Relaxed structures: BaMn on amorphous Al2O3

The learned potential PET-MAD made the oxide and the electrode by melting and quenching. DFT then relaxed the atoms toward forces of 0.1 eV/Å.

A periodic stack of oxide and electrode (Al58Ba16Mn16O87), relaxed in r2SCAN:
177
Lattice="10.5 0 0 0 10.5 0 0 0 27.037" pbc="T T T"
Al 2.958 6.474 0.034
O 9.362 2.762 0.1
O 1.312 6.975 0.349
O 9.601 5.988 0.402
Al 2.103 3.215 0.502
O 6.924 6.927 0.542
O 9.339 8.559 0.483
Al 5.207 1.525 0.585
O 3.858 2.695 0.583
Al 8.992 10.393 0.555
O 0.669 4.073 1.242
O 1.653 1.481 1.275
Al 5.607 5.958 1.261
Al 7.976 7.984 1.465
O 3.988 6.563 1.557
O 3.225 9.6 1.581
Al 0.436 5.819 1.673
O 7.625 9.678 1.732
O 9.643 0.922 1.875
Al 9.773 2.835 1.861
O 6.157 1.494 2.079
O 8.279 3.594 2.507
Al 0.714 0.972 2.676
O 6.214 5.116 2.655
O 1.576 6.39 2.918
Al 6.925 0.106 2.994
O 7.773 7.181 3.029
Al 3.263 6.632 3.149
Al 6.894 2.701 3.19
Al 8.078 5.313 3.175
O 9.834 5.672 3.224
Al 3.066 9.7 3.266
O 0.323 2.534 3.402
O 1.301 10.167 3.656
O 7.66 1.322 4.094
O 3.76 5.245 4.078
O 3.284 8.134 4.054
O 6.292 9.437 4.17
O 5.607 3.134 4.291
O 3.974 0.211 4.393
Al 5.547 4.968 4.402
Al 0.564 6.278 4.395
Al 6.951 7.808 4.447
O 7.517 4.855 4.809
O 5.709 6.697 5.018
Al 0.636 3.11 5.055
Al 0.579 9.57 5.235
O 1.245 4.842 5.302
O 0.887 7.797 5.306
O 2.029 2.29 5.667
Al 3.049 4.978 5.713
Al 5.421 10.191 5.653
Al 3.013 0.904 5.752
Al 8.314 1.343 5.776
O 9.511 2.837 5.795
O 8.036 7.879 5.817
Al 2.832 8.248 5.829
O 9.592 10.343 5.845
Al 5.418 2.78 6.023
Al 8.262 4.069 6.197
O 2.088 9.887 6.181
O 4.597 4.301 6.303
O 4.576 8.793 6.403
O 7.112 0.021 6.507
O 4.66 1.239 6.49
O 3.267 6.617 6.483
O 7.132 2.709 6.577
Al 5.024 7.067 6.642
Al 8.422 9.339 6.8
O 8.685 5.314 7.326
Al 7.922 6.874 7.321
O 6.242 6.807 7.827
O 8.589 8.295 8.228
Ba 6.62 1.55 9.219
Ba 10.074 4.682 9.51
Ba 6.777 7.56 10.333
Ba 10.192 9.329 10.525
Ba 2.237 2.191 10.62
Mn 9.045 1.735 11.447
Mn 7.946 3.517 11.669
Mn 7.567 0.442 12.344
Mn 6.346 2.255 12.344
Ba 4.977 4.875 12.397
Mn 8.848 5.253 12.488
Mn 10.282 3.667 12.708
Ba 4.37 10.094 12.8
Mn 0.201 1.402 13.082
Ba 1.097 6.553 13.321
Mn 9.357 10.467 13.55
Mn 8.44 2.335 13.662
Mn 7.686 4.558 14.211
Ba 7.647 8.063 14.412
Mn 6.8 0.636 14.532
Mn 6.204 2.597 14.543
Ba 2.747 2.786 14.587
Mn 9.793 4.092 14.698
Mn 10.325 2.1 15.217
Mn 8.733 0.782 15.503
Ba 1.297 9.687 15.585
Mn 7.813 3.051 15.789
Ba 5.303 5.381 16.758
Ba 9.081 5.958 17.491
Ba 5.577 1.3 17.638
Ba 1.696 4.224 17.802
Ba 9.659 1.137 18.6
O 5.243 5.388 19.444
O 2.347 6.101 19.598
O 10.074 7.49 19.69
O 8.267 4.98 19.784
O 6.811 1.965 20.049
Al 6.782 5.688 20.24
O 7.102 7.467 20.301
O 8.402 9.85 20.3
Al 3.84 5.728 20.433
Al 0.983 6.818 20.46
Al 9.686 4.165 20.557
Al 8.806 8.178 20.677
Al 7.229 0.453 20.884
O 4.351 7.275 21.306
Al 5.839 8.277 21.303
O 5.672 10.066 21.376
Al 6.898 3.037 21.505
O 0.366 5.366 21.453
O 1.64 7.883 21.745
O 3.295 4.663 21.849
O 8.674 3.472 21.947
O 6.418 4.922 21.863
O 7.611 1.25 22.358
O 9.328 7.917 22.415
O 5.327 2.452 22.474
Al 1.627 4.989 22.63
Al 4.997 0.618 22.673
Al 3.165 7.357 22.717
O 6.661 7.823 22.777
Al 3.555 3.075 22.954
O 3.293 1.046 23.078
Al 8.708 2.266 23.22
Al 6.215 6.114 23.175
O 1.804 3.386 23.336
Al 0.474 7.811 23.26
O 1.811 6.464 23.634
O 3.67 8.864 23.642
O 4.601 6.474 23.83
O 0.883 9.592 23.801
Al 8.183 7.954 23.896
O 10.124 1.597 24.03
Al 2.552 10.203 24.032
O 5.724 0.605 24.293
Al 5.845 2.381 24.449
O 8.329 9.699 24.444
O 7.585 2.716 24.495
O 7.447 6.261 24.471
Al 0.707 2.946 24.622
O 4.372 3.405 24.561
Al 9.959 10.364 24.611
O 9.943 7.602 24.842
Al 4.739 7.932 24.798
O 10.329 4.351 25.005
O 6.265 8.489 25.337
Al 6.719 10.167 25.481
O 2.646 10.334 25.847
O 1.611 2.37 25.986
Al 6.993 5.874 26.109
O 10.395 0.039 26.335
O 5.931 2.575 26.35
Al 7.771 2.585 26.307
Al 4.381 3.861 26.295
O 3.744 7.855 26.263
O 7.779 0.728 26.523
O 7.806 4.415 26.455
Al 9.573 4.45 26.535
O 5.357 5.307 26.64
Al 10.292 7.415 26.551
Al 1.424 0.779 26.711
O 2.834 4.744 26.717
O 5.228 10.443 26.867
Al 3.767 9.493 27.01

A periodic stack of oxide and electrode (Al58Ba16Mn16O87), relaxed in r2SCAN:
177
Lattice="10.5 0 0 0 10.5 0 0 0 26.7413" pbc="T T T"
O 9.592 0.575 0.111
O 2.268 1.641 0.336
O 6.942 2.238 0.341
O 6.667 7.306 0.626
O 2.019 9.632 0.651
Al 7.991 0.885 0.862
Al 1.95 7.721 0.928
Al 0.107 9.746 0.899
O 0.048 3.032 1.093
O 4.936 3.372 1.173
Al 6.735 3.935 1.19
O 3.863 7.719 1.182
Al 1.221 4.524 1.418
Al 2.194 0.632 1.732
O 0.287 8.116 1.734
O 1.917 6.209 1.947
O 10.188 5.128 2.239
O 0.602 0.316 2.373
Al 9.489 3.509 2.39
O 6.278 5.368 2.37
Al 7.011 6.962 2.397
O 8.291 0.576 2.514
Al 3.926 3.078 2.592
O 7.751 3.533 2.586
O 2.422 3.928 2.596
Al 10.378 6.783 2.839
O 3.461 1.298 2.894
Al 4.179 7.775 2.92
O 5.915 8.128 3.212
O 8.582 7.067 3.27
Al 9.745 0.738 3.451
Al 2.32 5.423 3.674
O 9.862 2.528 3.817
O 3.443 9.131 3.845
Al 6.596 4.297 3.893
O 4.851 3.585 4.048
O 3.844 6.384 3.996
Al 3.98 0.315 4.262
O 0.972 6.495 4.268
O 5.752 0.198 4.685
Al 6.17 8.952 4.79
O 6.625 5.878 4.939
O 9.801 10.291 4.857
O 7.283 3.054 5.122
O 2.292 4.231 5.069
O 9.087 5.03 5.14
Al 8.355 6.642 5.094
Al 9.081 3.316 5.21
Al 4.977 6.322 5.431
O 7.611 8.475 5.58
Al 6.456 1.583 5.692
Al 3.204 8.813 5.703
Al 3.861 3.615 5.766
O 4.89 8.1 5.81
O 3.246 0.111 5.881
Al 0.795 6.687 6.034
O 9.733 7.475 6.03
Al 9.237 9.191 6.007
O 4.924 2.212 6.342
Al 1.186 3.677 6.447
O 10.127 2.712 6.516
O 2.078 7.832 6.546
O 4.521 5.081 6.562
O 7.544 1.211 6.995
O 2.636 2.821 7.031
O 0.977 5.298 7.109
Al 3.611 1.301 7.378
O 9.436 9.956 7.581
Al 9.27 1.304 7.699
Ba 6.765 3.862 8.111
Ba 2.913 5.723 8.705
Ba 6.935 9.574 8.716
Ba 1.204 9.639 9.127
Ba 4.16 1.364 11.38
Ba 9.86 1.948 11.576
Ba 9.796 6.757 11.654
Ba 5.188 6.542 12.222
Mn 1.585 10.207 12.427
Mn 3.191 8.938 12.472
Mn 10.208 9.426 13.084
Mn 1.873 7.36 13.316
Ba 7.084 9.826 13.714
Mn 1.874 0.849 14.292
Ba 2.382 4.142 14.26
Mn 3.735 9.921 14.269
Mn 10.285 0.314 14.627
Mn 3.384 7.684 14.745
Mn 1.434 9.171 14.658
Mn 9.865 7.999 14.876
Ba 8.386 4.838 15.068
Mn 0.894 6.69 15.215
Mn 2.296 0.146 16.364
Mn 10.356 9.466 16.352
Mn 2.018 7.969 16.548
Mn 3.81 9.351 16.558
Ba 5.064 1.818 16.694
Ba 6.977 8.53 17.182
Ba 0.362 2.137 17.689
Mn 1.418 9.481 17.924
Ba 3.94 6.036 18.061
Ba 10.26 6.865 18.818
Al 3.618 10.219 18.937
O 4.447 1.568 19.574
O 7.574 8.507 19.648
O 7.356 0.903 19.813
O 2.022 9.911 19.803
O 1.86 2.52 19.963
O 9.655 3.386 20.025
O 9.806 0.685 20.215
Al 8.466 9.864 20.296
Al 7.219 6.912 20.433
O 4.776 9.714 20.352
Al 5.72 0.729 20.496
Al 8.649 2.026 20.454
Al 3.483 2.696 20.533
O 3.961 4.429 20.528
O 5.29 6.946 20.747
Al 0.608 10.123 20.755
Al 0.66 3.285 20.926
O 9.974 8.735 20.955
O 6.95 4.938 21.249
Al 5.26 5.26 21.329
Al 4.556 8.398 21.461
O 1.403 4.667 21.746
O 8.069 10.022 22.04
O 5.837 1.302 22.123
O 8.145 2.403 22.109
O 7.798 7.321 22.156
O 3.578 2.7 22.376
Al 7.94 4.142 22.451
Al 3.017 4.421 22.539
O 3.058 8.439 22.451
O 0.9 10.374 22.514
O 0.391 2.568 22.559
Al 9.093 8.538 22.585
Al 7.53 0.922 23.043
O 4.611 5.209 22.985
O 5.44 8.666 22.975
O 9.385 4.855 23.17
Al 1.555 8.912 23.254
Al 0.481 4.154 23.432
Al 4.799 1.797 23.509
O 0.126 7.914 23.528
Al 0.223 1.172 23.577
Al 6.836 7.803 23.576
O 2.088 4.798 24.048
Al 3.993 9.167 23.979
O 3.831 0.453 24.121
O 9.105 0.689 24.113
O 7.166 4.174 24.061
O 8.163 8.705 24.294
O 6.375 0.886 24.428
Al 5.514 4.872 24.538
O 6.461 6.557 24.787
O 2.353 9.211 24.788
O 4.878 3.136 24.917
O 1.263 1.338 24.965
Al 8.756 4.491 24.973
O 10.246 3.516 25.086
Al 0.025 7.419 25.259
O 9.237 6.234 25.515
O 4.989 8.754 25.478
Al 8.837 10.002 25.465
Al 2.55 5.427 25.619
Al 2.679 0.397 25.677
Al 5.841 10.31 25.723
O 4.29 5.83 25.77
O 1.569 6.889 26.048
Al 7.618 6.477 26.145
O 10.085 8.866 26.096
Al 0.872 2.605 26.283
Al 5.215 2.324 26.492
Al 4.979 7.334 26.548
O 4.564 0.698 26.555
O 1.885 4.179 26.585
O 7.548 4.76 26.562
O 7.347 10.06 26.557

A periodic stack of oxide and electrode (Al58Ba16Mn16O87), relaxed in r2SCAN:
177
Lattice="10.5 0 0 0 10.5 0 0 0 26.7403" pbc="T T T"
O 9.101 8.521 0.176
O 6.82 0.212 0.44
O 1.383 0.881 0.395
O 9.032 2.04 0.565
O 6.492 7.596 0.552
Al 7.228 6.041 0.811
Al 7.426 9.047 0.784
Al 10.189 7.331 0.963
Al 0.076 1.651 1.3
Al 2.881 1.562 1.4
Al 4.182 6.174 1.42
O 5.73 5.167 1.494
Al 2.711 8.885 1.597
Al 7.892 1.083 1.836
O 8.749 6.488 1.801
O 1.225 7.815 1.901
O 3.885 2.899 2.109
O 3.995 7.802 2.341
O 6.809 2.359 2.359
Al 5.563 3.529 2.381
O 7.827 9.732 2.394
O 3.039 10.491 2.362
O 1.392 2.235 2.518
O 2.943 5.375 2.488
O 9.628 1.075 2.712
Al 1.782 6.554 3.166
Al 3.15 3.746 3.54
O 0.245 5.752 3.461
Al 8.985 6.049 3.464
Al 0.359 1.51 3.864
O 4.945 4.197 3.986
Al 7.833 9.144 4.034
Al 3.028 0.38 4.097
Al 4.378 8.002 4.144
O 8.692 4.468 4.27
O 8.792 7.579 4.371
O 6.25 8.383 4.384
O 2.491 7.478 4.521
O 3.502 2.011 4.558
O 1.319 0.216 4.685
O 2.034 4.47 4.836
Al 0.119 4.574 4.829
O 4.064 9.673 4.845
O 0.134 2.758 5.053
O 8.299 10.398 5.14
Al 7.707 3.631 5.533
Al 5.164 5.013 5.527
O 4.833 6.729 5.455
O 6.45 2.211 5.676
Al 4.661 2.247 5.898
Al 6.277 7.672 6.018
Al 9.374 7.288 6.053
O 6.76 4.947 6.199
O 10.102 5.686 6.161
Al 1.968 7.546 6.24
Al 7.714 1.002 6.335
O 0.293 8.337 6.295
Al 0.966 9.993 6.312
O 4.128 3.895 6.518
Al 2.425 4.52 6.585
Al 4.187 9.797 6.649
O 8.688 2.571 6.668
Al 10.478 2.437 6.817
O 7.834 7.69 6.91
O 2.522 9.184 6.891
O 4.26 0.99 7.08
O 2.329 6.157 7.199
O 5.51 8.775 7.206
O 0.444 0.809 7.313
O 1.269 3.494 7.456
O 7.496 0.15 7.827
Al 7.162 8.947 8.32
Ba 7.473 5.256 8.874
Ba 2.478 1.647 8.968
Ba 0.741 5.68 9.451
Ba 6.132 1.307 9.835
Ba 9.615 0.057 10.239
Ba 4.591 7.684 10.396
Mn 7.368 8.362 10.797
Mn 8.632 3.153 11.579
Mn 7.034 6.201 11.81
Mn 8.954 7.734 11.806
Mn 6.69 3.981 11.91
Mn 8.953 5.275 11.938
Mn 7.278 9.92 12.63
Mn 7.328 1.601 12.729
Ba 1.379 3.036 12.732
Ba 1.444 8.501 13.127
Mn 7.188 7.723 13.326
Ba 4.506 0.323 13.414
Mn 9.18 1.144 13.444
Mn 10.116 5.74 13.522
Mn 9.109 9.459 13.603
Mn 9.102 3.301 13.705
Ba 4.336 5.268 13.743
Mn 7.605 5.616 13.987
Mn 7.066 3.653 14.068
Mn 9.219 7.41 14.337
Ba 7.152 1.32 16.137
Ba 0.2 0.679 16.223
Ba 7.079 8.213 16.301
Ba 9.724 4.471 16.465
O 9.076 2.18 17.764
Ba 1.481 7.507 17.871
Ba 5.49 5.092 18.057
Al 8.727 9.811 19.131
Al 8.465 2.39 19.353
O 6.985 3.363 19.426
O 2.742 9.3 19.635
O 0.037 9.519 19.705
O 7.363 6.106 19.834
O 10.199 6.575 19.753
O 3.752 6.496 19.927
O 7.848 0.734 20.016
O 5.107 1.305 20.134
O 1.731 1.715 20.184
O 5.673 8.813 20.173
O 9.614 3.6 20.255
Al 8.952 5.392 20.268
Al 3.918 8.237 20.347
Al 1.49 10.347 20.286
O 4.113 3.645 20.418
Al 6.255 0.013 20.648
Al 3.471 1.919 20.582
Al 5.809 2.918 20.574
Al 6.981 7.629 20.612
Al 10.117 8.059 20.724
O 8.427 8.626 20.663
Al 0.73 3.146 21.018
Al 3.36 5.184 21.066
O 1.575 4.816 21.365
O 1.404 10.148 22.022
O 9.137 5.765 22.05
O 0.708 7.634 22.121
O 3.607 8.124 22.101
O 3.52 1.452 22.294
O 6.026 2.846 22.301
O 6.577 7.325 22.339
Al 0.446 5.894 22.39
O 6.001 10.494 22.392
O 4.373 5.441 22.584
O 0.842 2.536 22.686
Al 4.856 7.154 22.955
Al 2.03 8.643 23.029
Al 1.991 0.954 23.103
Al 5.114 1.48 23.19
Al 7.84 6.333 23.238
Al 5.488 4.188 23.4
O 6.783 5.166 23.898
O 0.636 5.265 24.023
Al 6.202 9.598 23.976
O 2.628 9.985 24.123
O 4.482 2.991 24.218
Al 0.818 3.356 24.344
O 2.412 7.311 24.38
O 5.052 8.186 24.417
O 8.981 6.901 24.496
O 7.773 9.318 24.519
O 5.423 0.522 24.688
O 1.834 1.754 24.754
O 0.26 9.469 25.001
O 9.731 3.593 25.139
Al 9.233 8.662 25.108
Al 3.255 2.704 25.408
Al 9.637 5.442 25.369
O 2.2 4.114 25.489
Al 1.932 5.909 25.47
Al 3.621 8.03 25.499
Al 1.657 10.325 25.633
O 6.71 2.704 25.901
Al 5.789 1.299 26.23
Al 8.301 3.219 26.189
O 0.383 6.242 26.438
O 8.22 5.016 26.485
O 3.452 6.516 26.543
O 2.848 9.194 26.607
O 3.988 1.671 26.653

A periodic stack of oxide and electrode (Al58Ba16Mn16O87), relaxed in r2SCAN:
177
Lattice="10.5 0 0 0 10.5 0 0 0 26.3349" pbc="T T T"
O 7.882 3.062 0.105
O 8.826 5.646 0.067
O 8.003 0.332 0.222
Al 4.841 4.973 0.513
O 5.88 6.346 0.633
Al 7.623 6.866 0.64
O 5.258 3.205 0.715
O 3.133 5.086 1.011
O 3.73 8.292 1.037
O 4.476 0.59 1.202
Al 2.123 7.418 1.333
Al 2.899 9.998 1.331
Al 0.59 1.934 1.374
O 0.672 6.162 1.403
O 7.042 8.411 1.537
Al 6.843 3.072 1.6
Al 5.326 7.925 1.822
Al 8.354 0.491 1.904
O 1.397 3.348 1.896
O 1.959 0.947 1.978
O 1.477 8.971 2.009
O 9.613 1.721 2.345
O 8.329 6.5 2.342
O 6.881 1.405 2.411
O 9.201 9.578 2.399
Al 1.956 4.956 2.517
O 6.633 4.242 2.841
Al 10.004 6.205 2.799
Al 5.289 0.633 2.851
O 2.652 6.631 2.962
Al 8.245 8.191 3
O 5.132 9.376 2.984
Al 2.495 2.31 3.118
O 5.425 6.892 3.313
Al 0.3 9.213 3.431
O 3.039 3.969 3.586
O 4.052 1.576 3.734
O 0.43 5.053 3.723
O 9.926 7.691 3.739
Al 10.006 1.681 4.062
Al 6.394 5.462 4.052
Al 3.845 6.748 4.267
O 1.212 1.996 4.362
O 9.931 0.005 4.582
O 7.458 8.343 4.645
Al 5.787 8.984 4.591
O 5.983 0.28 4.822
O 1.443 8.864 4.852
O 8.722 2.385 5.057
O 4.871 5.391 5.096
Al 3.497 4.346 5.22
O 4.219 8.277 5.314
O 7.586 5.71 5.381
Al 4.373 1.558 5.538
Al 0.745 5.218 5.452
Al 7.155 1.468 5.563
O 2.462 5.762 5.595
Al 2.809 9.297 5.888
Al 8.419 7.27 6.047
O 2.993 0.511 6.103
Al 1.648 2.046 6.115
O 3.223 2.91 6.12
O 10.265 6.5 6.12
O 5.808 2.378 6.172
Al 0.631 8.018 6.242
Al 9.511 0.002 6.323
O 0.571 3.679 6.292
Al 9.54 2.856 6.661
O 9.652 8.831 6.757
O 8.018 0.713 6.878
O 0.139 1.317 6.909
Al 7.389 5.266 7.327
O 2.041 8.423 7.254
O 8.381 3.76 7.539
Ba 4.13 6.735 7.74
Ba 6.534 2.287 8.697
Ba 1.053 9.777 9.534
Ba 7.686 8.033 10.045
Ba 0.077 5.354 11.152
Ba 4.878 5.324 11.374
Ba 4.646 9.873 11.57
Mn 1.633 7.879 12.404
Mn 9.962 8.37 12.59
Ba 2.26 2.387 12.946
Ba 8.62 1.617 12.977
Mn 0.808 10.099 12.972
Mn 6.108 7.539 13.315
Mn 8.124 6.999 13.535
Mn 4.013 7.423 13.537
Mn 1.97 6.65 13.993
Mn 10.261 6.826 14.02
Mn 2.388 9.22 13.951
Mn 7.866 9.102 14.16
Mn 9.851 9.561 14.548
Ba 5.234 4.8 15.112
Ba 5.158 0.345 15.173
Mn 3.905 7.808 15.546
Mn 5.993 7.797 15.465
Mn 8.083 7.61 15.692
Mn 1.732 7.937 15.747
Mn 10.145 8.004 16.048
Ba 0.229 4.921 16.488
Ba 1.321 0.482 16.691
Ba 8.008 10.212 17.871
Ba 6.935 5.996 18.415
Ba 4.046 8.555 18.553
Al 9.944 7.524 18.664
O 9.503 5.727 18.765
O 10.448 0.415 19.282
O 8.486 8.088 19.655
O 7.966 1.691 19.756
O 0.955 8.051 19.812
O 2.747 10.449 19.854
Al 3.829 1.533 19.965
Al 1.08 9.825 20.02
Al 9.618 1.612 20.248
O 5.198 2.939 20.182
O 10.366 3.218 20.312
Al 9.53 4.864 20.283
O 5.827 7.532 20.339
Al 6.881 2.734 20.606
O 2.794 3.007 20.616
O 7.735 4.294 20.609
O 0.863 5.528 20.67
Al 1.367 3.866 21.045
O 3.378 5.706 21.044
Al 1.927 6.966 21.014
Al 7.339 8.257 20.991
Al 4.227 4.091 21.166
O 3.372 8.136 21.212
Al 4.705 6.862 21.587
O 7.19 9.808 21.671
O 4.127 0.784 21.806
O 5.656 5.217 21.774
O 9.177 5.688 21.82
Al 3.093 9.82 21.779
O 1.278 10.038 21.769
O 9.502 1.014 21.956
Al 7.445 5.435 22.154
O 6.683 1.997 22.297
Al 7.824 0.639 22.487
O 7.313 7.255 22.507
O 1.006 4.211 22.746
Al 0.133 5.819 22.751
O 1.235 7.217 22.754
Al 0.322 0.372 22.935
Al 4.994 1.83 22.942
O 4.375 3.471 22.893
O 4.923 6.798 23.495
O 3.119 9.24 23.547
Al 5.155 4.949 23.662
O 1.13 1.737 23.751
O 7.014 4.907 23.948
Al 6.431 7.622 24.016
Al 0.443 3.35 24.138
O 8.145 0.415 24.216
Al 1.595 8.339 24.164
O 9.845 5.654 24.294
O 0.592 9.839 24.349
O 9.231 3.041 24.377
O 4.804 1.159 24.624
O 5.794 9.226 24.683
Al 4.18 9.936 24.748
Al 8.419 4.524 25.059
O 4.222 4.703 25.174
Al 1.472 0.815 25.253
O 7.697 7.877 25.329
Al 7.448 9.666 25.366
Al 8.716 1.694 25.518
O 1.03 4.361 25.511
O 1.402 7.338 25.662
O 2.727 2.334 25.893
Al 2.671 4.096 25.933
Al 0.145 5.971 25.906
O 2.757 10.23 25.857
O 0.019 1.432 26.139
Al 4.38 1.832 26.28

A periodic stack of oxide and electrode (Al58Ba16Mn16O87), relaxed in r2SCAN:
177
Lattice="10.5 0 0 0 10.5 0 0 0 25.3672" pbc="T T T"
O 7.605 8.096 0.158
Al 9.871 3.066 0.477
O 1.904 5.629 0.561
O 6.961 5.334 0.762
Al 0.246 6.051 0.752
O 1.181 2.94 1.138
O 4.266 1.441 1.189
O 4.122 4.301 1.249
O 9.108 1.605 1.29
O 6.539 2.888 1.43
O 9.833 4.646 1.438
O 2.467 9.287 1.465
Al 4.918 10.123 1.506
O 6.707 10.418 1.466
Al 9.955 0.04 1.644
Al 7.436 1.448 1.841
Al 7.3 8.707 1.835
O 5.504 8.355 1.945
Al 4.874 2.87 2.047
Al 2.788 5.216 1.998
O 0.265 7.342 2.034
O 0.874 0.722 2.352
Al 6.998 5.556 2.527
Al 1.817 8.025 2.515
O 8.97 9.305 2.499
O 3.095 6.844 2.712
O 7.794 7.14 2.743
Al 1.325 2.531 2.857
Al 2.416 0.043 2.983
Al 4.753 7.331 3.15
Al 9.566 4.393 3.176
O 4.22 10.341 3.187
Al 9.432 7.565 3.32
O 7.844 4.247 3.385
O 2.101 4.328 3.386
O 5.486 5.736 3.42
O 7.46 1.482 3.574
O 10.341 2.939 3.797
O 5.291 3.079 3.752
O 2.476 1.64 3.852
O 1.615 9.155 3.892
O 9.858 5.859 3.98
Al 7.091 3.047 4.479
O 4.784 8.282 4.63
Al 4.87 10.058 4.827
Al 4.865 4.434 4.864
Al 7.949 0.546 4.998
O 9.733 0.22 5.06
O 9.896 7.976 5.061
Al 2.3 4.83 5.165
Al 10.081 1.998 5.299
Al 0.448 9.372 5.276
O 3.792 5.826 5.378
O 6.45 10.385 5.522
Al 2.688 1.843 5.593
O 8.342 2.239 5.698
O 3.388 3.465 5.678
Al 10.009 6.235 5.711
O 6.349 4.083 5.793
O 3.693 0.374 5.951
Al 4.671 7.23 6.02
O 1.087 5.583 6.124
O 1.037 2.034 6.235
O 6.191 6.723 6.605
O 1.324 9.56 6.74
O 8.791 5.647 6.783
Al 7.053 5.255 7.113
O 3.877 8.186 7.22
Al 2.995 9.733 7.4
Ba 5.795 1.977 7.85
Ba 0.313 0.792 8.549
Ba 2.744 6.117 8.558
Ba 6.509 8.288 8.589
Ba 9.476 4.958 9.391
Mn 6.44 4.74 9.65
Mn 4.546 3.858 10.026
Mn 2.765 2.919 10.763
Mn 5.45 6.286 10.82
Mn 7.11 3.115 10.944
Ba 3.266 10.025 11.068
Mn 5.069 2.251 11.455
Mn 3.138 4.867 11.537
Mn 7.32 5.861 11.874
Mn 5.431 4.345 12.1
Ba 0.155 2.485 12.604
Mn 4.277 6.615 12.612
Ba 7.176 9.31 12.563
Mn 3.521 3.203 12.875
Mn 7.58 3.863 12.853
Ba 0.885 6.786 13.033
Mn 6.081 2.433 13.481
Mn 6.097 6.134 13.536
Mn 3.597 4.996 14.097
Mn 5.443 4.216 14.529
Ba 3.797 0.7 14.788
Ba 8.145 1.577 15.839
Ba 8.225 6.101 15.8
Ba 4.576 7.201 16.227
Ba 1.053 3.913 16.57
Ba 4.97 3.09 17.636
Ba 1.027 9.072 17.758
Al 8.648 3.874 18.503
O 4.572 5.652 18.45
O 6.874 7.059 18.511
O 3.642 8.416 18.558
Al 4.849 9.857 18.645
O 2.701 3.919 18.706
O 8.329 1.969 18.936
O 6.94 4.208 18.852
O 1.352 6.509 18.886
O 6.783 9.822 18.871
Al 2.91 5.673 19.007
O 9.466 8.038 19.106
Al 6.145 5.676 19.239
O 0.203 2.948 19.338
Al 7.735 8.334 19.27
O 0.477 0.316 19.653
Al 7.157 0.86 19.707
Al 1.862 2.933 19.835
Al 10.35 6.695 19.823
O 9.47 5.147 19.894
Al 9.72 1.495 20.024
O 5.665 1.523 20.293
Al 3.463 8.116 20.273
O 4.666 9.409 20.6
O 2.651 1.556 20.689
O 3.339 6.343 20.69
O 8.486 0.258 20.757
Al 1.571 0.127 20.955
Al 10.34 4.094 21.029
O 2.047 8.889 20.995
O 6.171 5.593 21.146
O 7.489 8.177 21.084
O 1.652 4.151 21.186
Al 4.303 1.842 21.309
O 9.901 2.45 21.555
O 4.394 3.614 21.639
O 0.117 7.021 21.689
Al 3.115 4.923 21.764
Al 6.513 7.072 22.029
Al 8.254 9.552 21.992
Al 6.058 4.105 22.205
Al 5.095 9.724 22.279
O 7.321 2.874 22.361
Al 0.979 8.467 22.42
O 0.707 10.292 22.493
O 9.646 4.685 22.616
O 5.042 7.937 22.702
O 6.741 10.168 22.723
O 4.357 0.802 22.77
Al 9.411 6.388 22.993
Al 9.142 2.974 23.099
O 9.296 8.615 23.083
Al 7.145 1.31 23.256
O 3.248 5.567 23.37
O 7.53 6.52 23.373
O 8.849 1.027 23.496
Al 3.768 7.231 23.782
O 2.309 8.328 23.828
Al 0.036 0.586 23.963
O 5.73 4.405 23.974
O 0.228 2.48 24.25
O 3.424 2.93 24.439
Al 4.475 1.348 24.641
O 6.162 1.877 24.555
O 1.82 0.634 24.721
O 9.973 6.789 24.706
O 8.501 3.463 24.75
Al 4.088 4.701 24.771
Al 9.194 8.423 24.829
Al 1.869 2.379 24.998
O 4.816 6.588 25.035
Al 6.626 6.643 24.993
Al 2.61 9.616 25.096
O 4.348 10.006 25.08
Al 6.827 3.649 25.212
O 10.092 9.866 25.342
